Relaxed structures from a DFT study of interstitial Cl in Si (Fd-3m)

They can include metastable forms and reference structures, such as a clean host or a free molecule. Learned potentials proposed many of the starting structures, and made any amorphous part.

A periodic cell (ClSi256, net moment 1 μB), relaxed in DD-r2SCAN (8.5% exact exchange):
257
Lattice="-10.8755 10.8755 10.8755 10.8755 -10.8755 10.8755 10.8755 10.8755 -10.8755" pbc="T T T"
Si 10.878 10.87 -10.87
Si 9.515 9.513 -9.513
Si 10.876 8.155 -8.156
Si 8.159 10.873 -8.152
Si 14.946 6.8 -6.802
Si 6.799 9.514 -6.795
Si 8.158 8.155 -5.439
Si 13.59 8.156 -5.439
Si 5.442 10.876 -5.436
Si 6.802 6.795 -4.08
Si 12.23 6.791 -4.088
Si 4.084 9.518 -4.077
Si 9.518 9.513 -4.078
Si 6.801 12.234 -4.075
Si 4.079 14.953 -4.08
Si 4.082 4.117 -4.041
Si 13.579 5.345 -2.815
Si 5.439 2.721 -2.716
Si 8.161 5.438 -2.717
Si 2.718 5.461 -2.695
Si 5.443 8.156 -2.719
Si 10.88 8.159 -2.715
Si 2.722 10.877 -2.72
Si 8.161 10.874 -2.716
Si 5.435 13.594 -2.721
Si 2.719 16.316 -2.721
Si 15.004 6.639 -1.521
Si 4.081 1.363 -1.356
Si 14.947 1.354 -1.355
Si 20.392 1.351 -1.351
Si 6.801 4.079 -1.358
Si 12.233 4.07 -1.367
Si 17.687 4.055 -1.365
Si 9.522 6.799 -1.358
Si 1.364 9.521 -1.357
Si 6.803 9.515 -1.36
Si 4.08 12.234 -1.36
Si 1.362 14.956 -1.362
Si 6.791 14.955 -1.365
Si 1.357 20.388 -1.356
Si 1.366 4.082 -1.349
Si 4.085 6.809 -1.347
Si 13.642 7.941 -0.21
Si 5.44 0.003 0.002
Si 10.877 0 -0.001
Si 16.303 0 0.012
Si 2.724 2.719 0.005
Si 8.161 2.721 0
Si 13.589 2.716 -0.001
Si 19.041 2.706 0.005
Si 0.009 5.433 0.007
Si 5.443 5.439 0.003
Si 10.888 5.447 0.001
Si 16.33 5.409 -0.016
Si 2.719 8.159 0.004
Si 8.164 8.159 0.002
Si 0.003 10.878 -0.003
Si 5.438 10.871 -0.003
Si 2.719 13.593 -0.002
Si 8.148 13.598 -0.005
Si 0.001 16.311 0.001
Si 5.433 16.316 -0.002
Si 12.277 6.804 1.341
Si 9.516 -1.356 1.357
Si 14.952 -1.363 1.362
Si 4.068 -1.347 1.357
Si 1.366 1.354 1.361
Si 6.8 1.364 1.359
Si 12.233 1.359 1.36
Si 17.675 1.355 1.364
Si -1.334 4.052 1.36
Si 4.084 4.08 1.363
Si 9.524 4.082 1.354
Si 14.961 4.069 1.353
Si 1.364 6.795 1.365
Si 6.804 6.799 1.361
Si -1.349 9.509 1.354
Si 4.082 9.509 1.357
Si 9.515 9.529 1.364
Si 1.361 12.233 1.357
Si 6.794 12.235 1.354
Si 4.075 14.954 1.356
Si 1.358 17.672 1.358
Si 5.416 -2.696 2.721
Si 16.315 -2.719 2.72
Si 2.718 0.004 2.723
Si 8.158 0.004 2.717
Si 13.603 0.003 2.713
Si 0.014 2.705 2.724
Si 5.444 2.722 2.721
Si 10.875 2.721 2.717
Si 16.318 2.717 2.721
Si -2.68 5.398 2.72
Si 2.722 5.435 2.724
Si 8.169 5.446 2.717
Si 13.601 5.429 2.713
Si 0.003 8.152 2.721
Si 5.439 8.152 2.72
Si 10.906 8.187 2.707
Si -2.705 10.869 2.717
Si 2.716 10.859 2.706
Si 8.148 10.881 2.725
Si -0.001 13.591 2.715
Si 5.433 13.59 2.711
Si 2.716 16.312 2.716
Si 9.515 -4.067 4.068
Si 14.957 -4.076 4.082
Si 1.358 -1.359 4.079
Si 6.796 -1.352 4.075
Si 12.252 -1.359 4.063
Si -1.358 1.358 4.083
Si 4.082 1.363 4.08
Si 9.517 1.363 4.077
Si 14.959 1.359 4.079
Si -4.076 4.078 4.08
Si 1.363 4.075 4.084
Si 6.806 4.086 4.076
Si 12.238 4.077 4.076
Si -1.356 6.791 4.079
Si 4.081 6.792 4.083
Si 9.541 6.81 4.064
Si 14.941 6.794 4.082
Si -4.069 9.52 4.079
Si 1.361 9.509 4.08
Si 6.796 9.511 4.08
Si -1.355 12.232 4.078
Si 4.079 12.209 4.054
Si 9.47 12.257 4.105
Si 1.357 14.949 4.072
Si 6.782 14.959 4.069
Si -1.363 17.669 4.073
Si 12.116 9.536 4.225
Si 8.166 -2.712 5.422
Si 13.6 -2.715 5.439
Si 0.001 -0.001 5.442
Si 5.44 0.003 5.438
Si 10.904 0.005 5.41
Si -2.719 2.719 5.441
Si 2.721 2.715 5.444
Si 8.155 2.723 5.438
Si 13.599 2.72 5.435
Si 0.002 5.436 5.441
Si 5.438 5.431 5.442
Si 10.88 5.441 5.432
Si 2.719 8.149 5.441
Si -2.717 8.155 5.439
Si 8.16 8.152 5.434
Si -5.438 10.868 5.45
Si 0.001 10.869 5.437
Si 5.433 10.867 5.437
Si -2.718 13.59 5.435
Si 2.713 13.554 5.399
Si -5.435 16.311 5.436
Si -0.005 16.311 5.431
Si 5.429 16.308 5.424
Si 10.865 -5.41 5.457
Si 10.776 10.906 5.536
Si 8.122 13.609 5.459
Si 4.08 14.894 6.737
Si 9.513 -6.794 6.802
Si 6.815 -4.091 6.766
Si 12.24 -4.063 6.807
Si 4.086 -1.367 6.791
Si 9.56 -1.361 6.753
Si 1.365 1.353 6.804
Si 6.796 1.363 6.798
Si 12.242 1.361 6.794
Si -1.357 4.076 6.8
Si 4.08 4.069 6.805
Si 9.519 4.081 6.794
Si -4.079 6.798 6.795
Si 1.361 6.79 6.804
Si 6.8 6.791 6.794
Si 12.233 6.8 6.796
Si -6.798 9.52 6.813
Si -1.357 9.513 6.796
Si 4.076 9.51 6.798
Si -4.075 12.235 6.798
Si 1.359 12.227 6.794
Si 6.779 12.228 6.808
Si -1.359 14.952 6.796
Si 9.455 9.508 6.855
Si 5.463 -2.74 8.118
Si 8.225 0.008 8.085
Si 10.868 -8.145 8.176
Si 8.158 -5.438 8.158
Si 10.882 -2.71 8.158
Si 2.726 -0.014 8.16
Si 0.003 2.714 8.16
Si 5.425 2.704 8.178
Si 10.882 2.723 8.153
Si -2.719 5.437 8.156
Si 2.718 5.428 8.165
Si 8.155 5.433 8.158
Si -5.434 8.156 8.161
Si 0.001 8.157 8.156
Si 5.438 8.152 8.156
Si 10.869 8.155 8.163
Si -8.161 10.88 8.167
Si -2.718 10.873 8.156
Si 2.717 10.871 8.156
Si 8.119 10.877 8.194
Si -0.004 13.587 8.154
Si 5.426 13.586 8.158
Si 6.908 -1.388 9.406
Si 9.533 -4.088 9.513
Si 1.381 -1.38 9.524
Si 4.076 1.328 9.547
Si -1.352 1.356 9.522
Si 9.524 1.36 9.507
Si 1.361 4.064 9.529
Si 6.794 4.071 9.519
Si -6.8 6.798 9.514
Si -1.361 6.802 9.512
Si 4.079 6.792 9.515
Si 9.513 6.792 9.52
Si -4.078 9.52 9.516
Si 1.359 9.514 9.516
Si 6.775 9.51 9.539
Si -1.36 12.231 9.515
Si 5.599 -0.023 10.741
Si 8.177 -2.731 10.865
Si 0.01 0.016 10.903
Si 2.704 2.708 10.92
Si 8.157 2.712 10.874
Si -0.006 5.444 10.873
Si 5.438 5.436 10.876
Si -8.157 8.156 10.877
Si -2.721 8.162 10.875
Si 2.722 8.156 10.872
Si 8.155 8.154 10.881
Si 4.636 -1.919 11.706
Si 6.849 -4.132 12.221
Si 6.807 1.337 12.228
Si 4.072 4.088 12.24
Si 9.517 4.073 12.23
Si -1.454 4.168 12.22
Si -4.116 6.835 12.229
Si 1.359 6.8 12.229
Si 6.795 6.793 12.237
Cl 2.923 -0.651 12.345
Si 1.153 1.568 12.302
Si 5.527 -2.812 13.637
Si 5.437 2.718 13.575
Si -0.163 2.877 13.65
Si 2.714 5.447 13.6
Si 8.156 5.433 13.59
Si -2.777 5.495 13.597
Si 0.005 8.161 13.587
Si 2.282 0.461 14.056
Si 6.799 4.069 14.947
Si 1.34 4.116 14.974
Si 4.113 1.456 15.05
Si 5.434 -5.434 16.315
Si 2.718 -2.702 16.326
Si 2.699 2.78 16.373
Si 1.347 1.372 17.7

A periodic cell (ClSi256, charge +1), relaxed in r2SCAN:
257
Lattice="-10.8885 10.8885 10.8885 10.8885 -10.8885 10.8885 10.8885 10.8885 -10.8885" pbc="T T T"
Si 10.891 10.883 -10.883
Si 9.527 9.524 -9.524
Si 10.889 8.164 -8.166
Si 8.169 10.884 -8.162
Si 6.809 9.525 -6.801
Si 8.171 8.164 -5.442
Si 13.606 8.165 -5.45
Si 5.45 10.888 -5.442
Si 6.81 6.803 -4.083
Si 12.247 6.8 -4.094
Si 4.089 9.529 -4.082
Si 9.532 9.526 -4.08
Si 6.809 12.25 -4.08
Si 4.087 4.12 -4.047
Si 13.596 5.348 -2.822
Si 5.444 2.724 -2.719
Si 8.171 5.444 -2.721
Si 2.72 5.467 -2.7
Si 5.449 8.166 -2.723
Si 10.895 8.165 -2.716
Si 2.727 10.89 -2.724
Si 8.171 10.888 -2.718
Si 5.442 13.611 -2.725
Si 15.039 6.633 -1.537
Si 4.086 1.365 -1.356
Si 17.716 4.049 -1.375
Si 6.809 4.085 -1.36
Si 12.25 4.074 -1.368
Si 4.091 6.815 -1.35
Si 9.532 6.808 -1.359
Si 1.368 9.531 -1.36
Si 6.81 9.527 -1.361
Si 4.085 12.249 -1.362
Si 1.362 14.973 -1.363
Si 6.799 14.974 -1.367
Si 4.08 17.694 -1.361
Si 1.358 20.411 -1.356
Si 1.37 4.086 -1.35
Si 13.688 7.939 -0.217
Si 5.447 0.005 0.002
Si 16.321 -0.002 0.014
Si 2.728 2.722 0.006
Si 8.173 2.727 -0.002
Si 13.606 2.715 -0.002
Si 19.065 2.704 0.006
Si 0.012 5.439 0.007
Si 5.45 5.445 0.003
Si 16.355 5.396 -0.023
Si 10.903 5.455 -0.001
Si 2.724 8.167 0.003
Si 8.172 8.169 0.002
Si 0.006 10.891 -0.004
Si 5.444 10.884 -0.003
Si 2.722 13.61 -0.004
Si 8.156 13.614 -0.004
Si -0.001 16.329 0
Si 5.439 16.335 -0.001
Si 12.3 6.811 1.346
Si 9.528 -1.357 1.359
Si 14.969 -1.365 1.366
Si 4.071 -1.346 1.359
Si 1.365 1.359 1.362
Si 6.81 1.367 1.36
Si 12.247 1.359 1.363
Si 17.696 1.354 1.366
Si -1.338 4.059 1.358
Si 4.089 4.085 1.364
Si 9.537 4.09 1.358
Si 14.979 4.068 1.354
Si 1.368 6.803 1.366
Si 6.812 6.807 1.362
Si -1.346 9.521 1.355
Si 4.087 9.519 1.358
Si 9.524 9.541 1.366
Si 1.364 12.248 1.359
Si 6.801 12.249 1.356
Si 4.08 14.971 1.357
Si 1.358 17.692 1.36
Si 5.421 -2.698 2.722
Si 16.335 -2.722 2.725
Si 2.72 0.006 2.725
Si 8.168 0.004 2.719
Si 13.617 0.001 2.718
Si 0.012 2.71 2.728
Si 5.452 2.727 2.724
Si 10.887 2.723 2.721
Si 16.338 2.716 2.724
Si -2.685 5.405 2.724
Si 2.726 5.441 2.727
Si 13.616 5.426 2.714
Si 8.18 5.454 2.72
Si 0.006 8.161 2.724
Si 5.445 8.16 2.724
Si 10.921 8.204 2.71
Si -2.7 10.883 2.72
Si 2.721 10.871 2.709
Si 8.155 10.894 2.728
Si 0.001 13.608 2.717
Si 5.438 13.606 2.713
Si 2.719 16.331 2.717
Si 9.527 -4.072 4.069
Si 14.975 -4.08 4.087
Si 1.359 -1.359 4.082
Si 6.804 -1.354 4.077
Si 12.264 -1.362 4.07
Si -1.36 1.36 4.087
Si 4.086 1.366 4.083
Si 9.527 1.363 4.083
Si 14.976 1.359 4.084
Si -4.085 4.083 4.084
Si 1.365 4.08 4.087
Si 6.814 4.09 4.083
Si 12.25 4.078 4.083
Si -1.357 6.802 4.082
Si 4.086 6.798 4.089
Si 9.554 6.82 4.07
Si 14.949 6.797 4.083
Si -4.068 9.538 4.08
Si 1.364 9.521 4.085
Si 6.803 9.522 4.085
Si -1.352 12.249 4.086
Si 4.085 12.223 4.058
Si 9.472 12.274 4.113
Si -4.079 14.965 4.078
Si 1.361 14.967 4.077
Si 6.788 14.976 4.072
Si -1.362 17.691 4.08
Si 4.075 17.697 4.076
Si 12.123 9.559 4.243
Si 8.178 -2.715 5.423
Si 13.617 -2.717 5.445
Si 0.001 -0.001 5.448
Si 5.447 0.004 5.441
Si 10.914 0.005 5.419
Si -2.721 2.723 5.448
Si 2.725 2.719 5.449
Si 8.165 2.726 5.445
Si 13.615 2.722 5.442
Si -5.448 5.449 5.447
Si 0.002 5.441 5.447
Si 10.893 5.448 5.439
Si -2.72 8.163 5.447
Si 2.723 8.158 5.448
Si 8.169 8.162 5.439
Si 0.003 10.882 5.444
Si 5.439 10.879 5.442
Si -2.72 13.607 5.441
Si 2.717 13.569 5.404
Si -5.442 16.331 5.442
Si -0.004 16.328 5.437
Si 5.434 16.326 5.426
Si 10.876 -5.412 5.465
Si 5.445 5.435 5.452
Si -5.446 10.876 5.459
Si 8.126 13.628 5.468
Si 10.777 10.927 5.556
Si 4.087 14.91 6.742
Si 9.526 -6.804 6.808
Si 6.83 -4.102 6.764
Si 12.256 -4.067 6.815
Si 4.091 -1.369 6.793
Si 9.568 -1.365 6.763
Si 1.364 1.356 6.81
Si 6.802 1.363 6.806
Si 12.255 1.361 6.802
Si -1.359 4.081 6.808
Si 4.083 4.072 6.817
Si 9.529 4.086 6.803
Si 14.969 4.084 6.804
Si -4.085 6.807 6.806
Si 1.361 6.799 6.811
Si 6.808 6.799 6.803
Si 12.246 6.808 6.805
Si -6.806 9.531 6.827
Si -1.36 9.527 6.805
Si 4.081 9.521 6.806
Si 1.362 12.242 6.802
Si 6.786 12.24 6.816
Si -4.079 12.251 6.807
Si -1.361 14.97 6.804
Si 9.46 9.518 6.868
Si 5.475 -2.748 8.11
Si 8.23 0.007 8.098
Si 10.879 -8.152 8.189
Si 8.17 -5.448 8.164
Si 10.898 -2.713 8.166
Si 2.729 -0.016 8.162
Si 0.004 2.718 8.17
Si 5.432 2.705 8.192
Si 10.894 2.726 8.161
Si -2.722 5.444 8.166
Si 2.72 5.435 8.175
Si 8.165 5.439 8.167
Si 13.61 5.447 8.165
Si -5.44 8.165 8.175
Si 0 8.166 8.165
Si 5.445 8.162 8.164
Si 10.881 8.165 8.174
Si -8.171 10.893 8.18
Si -2.722 10.887 8.167
Si 2.721 10.883 8.165
Si 8.125 10.89 8.206
Si -0.003 13.604 8.162
Si 5.432 13.597 8.165
Si 6.918 -1.402 9.414
Si 9.552 -4.099 9.517
Si 1.393 -1.38 9.535
Si -1.354 1.36 9.533
Si 9.536 1.36 9.519
Si 1.361 4.07 9.541
Si 6.801 4.078 9.531
Si -1.364 6.81 9.523
Si 4.083 6.803 9.525
Si 9.523 6.799 9.532
Si -4.082 9.532 9.529
Si 1.36 9.526 9.527
Si -1.361 12.248 9.526
Si 4.076 12.242 9.532
Si 9.529 12.238 9.536
Si 4.072 1.322 9.559
Si 6.782 9.52 9.552
Si 5.606 -0.034 10.761
Si 8.202 -2.738 10.872
Si 0.008 0.016 10.92
Si 2.708 2.714 10.938
Si 8.168 2.717 10.884
Si 5.445 5.447 10.888
Si -0.006 5.451 10.888
Si -8.167 8.166 10.89
Si -2.724 8.171 10.889
Si 2.725 8.166 10.885
Si 8.165 8.164 10.893
Si 0.001 10.888 10.886
Si 4.559 -1.837 11.811
Si 6.867 -4.148 12.22
Si 6.821 1.337 12.249
Si 9.527 4.078 12.247
Si -1.46 4.178 12.234
Si -4.122 6.844 12.243
Si 1.36 6.81 12.244
Si 1.145 1.587 12.326
Si 4.076 4.099 12.253
Si 6.804 6.803 12.253
Cl 2.845 -0.681 12.37
Si 5.445 2.728 13.586
Si 8.167 5.441 13.607
Si -2.784 5.504 13.614
Si 2.716 5.457 13.617
Si 0.005 8.172 13.602
Si 5.542 -2.825 13.65
Si -0.175 2.892 13.677
Si 2.285 0.474 14.085
Si 1.339 4.129 14.993
Si 4.124 1.462 15.068
Si 2.723 -2.7 16.347
Si 2.694 2.785 16.394
Si 1.346 1.375 17.729

A periodic cell (ClSi256, net moment 1 μB), relaxed in r2SCAN:
257
Lattice="-10.8885 10.8885 10.8885 10.8885 -10.8885 10.8885 10.8885 10.8885 -10.8885" pbc="T T T"
Si 10.892 10.882 -10.884
Si 9.528 9.524 -9.525
Si 10.89 8.165 -8.166
Si 8.169 10.885 -8.162
Si 6.808 9.525 -6.803
Si 8.17 8.165 -5.444
Si 13.606 8.165 -5.448
Si 5.448 10.889 -5.444
Si 6.81 6.803 -4.085
Si 12.245 6.8 -4.094
Si 4.089 9.529 -4.082
Si 9.531 9.525 -4.082
Si 6.807 12.249 -4.082
Si 4.088 4.121 -4.046
Si 13.595 5.352 -2.819
Si 5.446 2.725 -2.72
Si 8.17 5.444 -2.721
Si 2.723 5.467 -2.699
Si 5.45 8.166 -2.723
Si 10.894 8.168 -2.718
Si 2.727 10.89 -2.724
Si 8.169 10.888 -2.721
Si 5.441 13.611 -2.726
Si 15.027 6.645 -1.526
Si 4.087 1.364 -1.359
Si 1.369 4.086 -1.352
Si 6.81 4.083 -1.361
Si 12.248 4.075 -1.369
Si 17.711 4.056 -1.37
Si 9.533 6.808 -1.36
Si 1.367 9.531 -1.36
Si 6.811 9.526 -1.361
Si 4.085 12.249 -1.362
Si 1.364 14.973 -1.363
Si 6.8 14.973 -1.367
Si 1.359 20.411 -1.359
Si 4.09 6.816 -1.349
Si 13.669 7.95 -0.212
Si 5.447 0.004 0.001
Si 10.89 0 -0.002
Si 16.321 -0.001 0.014
Si 2.728 2.722 0.004
Si 8.173 2.725 0
Si 13.606 2.718 -0.002
Si 19.065 2.707 0.004
Si 0.011 5.439 0.006
Si 5.451 5.445 0.002
Si 16.352 5.409 -0.019
Si 10.902 5.455 0
Si 2.724 8.168 0.004
Si 8.174 8.17 0.003
Si 0.004 10.891 -0.004
Si 5.445 10.885 -0.003
Si 2.723 13.609 -0.003
Si 8.158 13.614 -0.007
Si 0 16.329 0.001
Si 5.44 16.335 -0.003
Si 12.294 6.812 1.343
Si 9.528 -1.358 1.358
Si 14.969 -1.365 1.366
Si 4.072 -1.347 1.357
Si 1.367 1.357 1.361
Si 6.81 1.366 1.36
Si 12.248 1.36 1.362
Si 17.696 1.355 1.366
Si -1.336 4.058 1.36
Si 4.089 4.084 1.363
Si 9.537 4.089 1.357
Si 14.979 4.072 1.354
Si 1.367 6.803 1.365
Si 6.813 6.807 1.362
Si -1.349 9.521 1.356
Si 4.088 9.521 1.358
Si 9.53 9.54 1.366
Si 1.363 12.248 1.359
Si 6.804 12.249 1.355
Si 4.081 14.971 1.356
Si 1.36 17.693 1.36
Si 5.422 -2.699 2.722
Si 16.335 -2.723 2.724
Si 2.721 0.004 2.725
Si 8.169 0.004 2.719
Si 13.617 0.002 2.717
Si 0.014 2.709 2.727
Si 5.451 2.725 2.723
Si 10.888 2.725 2.721
Si 16.338 2.719 2.724
Si -2.683 5.404 2.725
Si 2.726 5.441 2.726
Si 13.617 5.434 2.715
Si 8.178 5.452 2.721
Si 0.004 8.161 2.724
Si 5.446 8.161 2.724
Si 10.921 8.197 2.714
Si -2.706 10.882 2.72
Si 2.72 10.873 2.709
Si 8.16 10.894 2.727
Si 0 13.608 2.718
Si 5.44 13.606 2.713
Si 2.72 16.331 2.718
Si 14.975 -4.083 4.086
Si 1.36 -1.359 4.082
Si 6.805 -1.354 4.078
Si 12.265 -1.362 4.07
Si -1.36 1.359 4.087
Si 4.087 1.364 4.083
Si 9.528 1.364 4.082
Si 14.976 1.36 4.083
Si -4.083 4.083 4.085
Si 1.366 4.08 4.087
Si 6.813 4.089 4.081
Si 12.252 4.082 4.081
Si -1.357 6.801 4.083
Si 4.086 6.8 4.088
Si 9.553 6.818 4.069
Si 14.956 6.802 4.085
Si -4.071 9.532 4.083
Si 1.364 9.521 4.084
Si 6.806 9.522 4.084
Si -1.355 12.247 4.084
Si 4.085 12.224 4.059
Si 9.485 12.27 4.109
Si 1.36 14.967 4.076
Si 6.792 14.976 4.073
Si -1.362 17.691 4.078
Si 4.076 17.697 4.077
Si 12.124 9.548 4.238
Si 8.178 -2.716 5.426
Si 13.617 -2.719 5.445
Si 0.002 -0.001 5.448
Si 5.447 0.003 5.443
Si 10.914 0.005 5.419
Si -2.722 2.723 5.447
Si 2.725 2.718 5.45
Si 8.165 2.726 5.445
Si 13.615 2.724 5.441
Si 0.003 5.442 5.447
Si 5.444 5.436 5.45
Si 10.893 5.449 5.439
Si -2.72 8.165 5.446
Si 2.723 8.159 5.447
Si 8.169 8.161 5.441
Si 0.001 10.883 5.443
Si 5.441 10.88 5.442
Si -2.721 13.607 5.441
Si 2.717 13.571 5.405
Si -5.441 16.331 5.443
Si -0.004 16.329 5.437
Si 5.436 16.327 5.429
Si 10.881 -5.42 5.46
Si -5.442 10.881 5.455
Si 10.784 10.918 5.549
Si 8.134 13.624 5.463
Si 4.086 14.912 6.745
Si 9.527 -6.805 6.807
Si 6.826 -4.098 6.771
Si 12.256 -4.07 6.814
Si 4.09 -1.368 6.797
Si 9.568 -1.363 6.764
Si 1.366 1.355 6.811
Si 6.804 1.365 6.806
Si 12.256 1.362 6.802
Si -1.358 4.081 6.807
Si 4.084 4.073 6.815
Si 9.53 4.086 6.802
Si 14.971 4.084 6.804
Si -4.084 6.807 6.804
Si 1.363 6.8 6.81
Si 6.808 6.799 6.802
Si 12.249 6.809 6.804
Si -6.805 9.531 6.819
Si -1.359 9.526 6.805
Si 4.082 9.521 6.806
Si -4.08 12.249 6.806
Si 1.361 12.242 6.802
Si 6.789 12.241 6.815
Si -1.36 14.97 6.804
Si 9.462 9.518 6.867
Si 5.472 -2.745 8.122
Si 8.23 0.008 8.099
Si 10.884 -8.157 8.184
Si 8.17 -5.447 8.164
Si 10.897 -2.714 8.166
Si 2.729 -0.014 8.167
Si 0.003 2.717 8.17
Si 5.432 2.707 8.189
Si 10.895 2.726 8.162
Si -2.722 5.444 8.165
Si 2.72 5.436 8.174
Si 8.165 5.44 8.167
Si 13.61 5.447 8.165
Si -5.441 8.166 8.17
Si 0.001 8.168 8.165
Si 5.445 8.161 8.165
Si 10.882 8.164 8.173
Si -8.17 10.893 8.176
Si -2.721 10.888 8.167
Si 2.721 10.883 8.165
Si 8.126 10.889 8.206
Si -0.003 13.604 8.163
Si 5.434 13.599 8.165
Si 6.911 -1.392 9.422
Si 9.546 -4.095 9.521
Si 1.386 -1.381 9.534
Si -1.355 1.357 9.531
Si 9.536 1.362 9.519
Si 1.363 4.07 9.539
Si 6.802 4.077 9.53
Si -6.808 6.806 9.525
Si -1.362 6.81 9.523
Si 4.084 6.801 9.525
Si 9.525 6.799 9.532
Si -4.082 9.531 9.527
Si 1.362 9.525 9.527
Si -1.361 12.246 9.527
Si 4.076 12.243 9.531
Si 9.529 12.24 9.534
Si 4.077 1.329 9.557
Si 6.782 9.521 9.552
Si 5.6 -0.022 10.762
Si 8.191 -2.735 10.876
Si 0.009 0.017 10.911
Si 2.707 2.713 10.931
Si 8.167 2.717 10.886
Si 5.444 5.443 10.889
Si -0.006 5.45 10.885
Si -8.167 8.166 10.889
Si -2.723 8.172 10.887
Si 2.725 8.165 10.885
Si 8.165 8.163 10.893
Si 4.589 -1.867 11.772
Si 6.862 -4.142 12.232
Si 6.818 1.341 12.245
Si 9.528 4.078 12.247
Si -1.455 4.173 12.232
Si -4.12 6.843 12.243
Si 1.362 6.807 12.243
Si 1.152 1.574 12.306
Si 4.078 4.092 12.254
Si 6.804 6.802 12.252
Cl 2.869 -0.687 12.399
Si 5.448 2.723 13.593
Si 8.167 5.442 13.608
Si -2.78 5.501 13.611
Si 2.717 5.453 13.616
Si 0.006 8.17 13.602
Si 5.538 -2.819 13.651
Si -0.162 2.88 13.664
Si 2.248 0.504 14.114
Si 1.345 4.116 14.989
Si 6.809 4.076 14.965
Si -1.36 6.814 14.959
Si 4.126 1.455 15.063
Si 5.44 -5.439 16.334
Si 2.72 -2.703 16.343
Si 2.706 2.778 16.387
Si 1.351 1.372 17.717
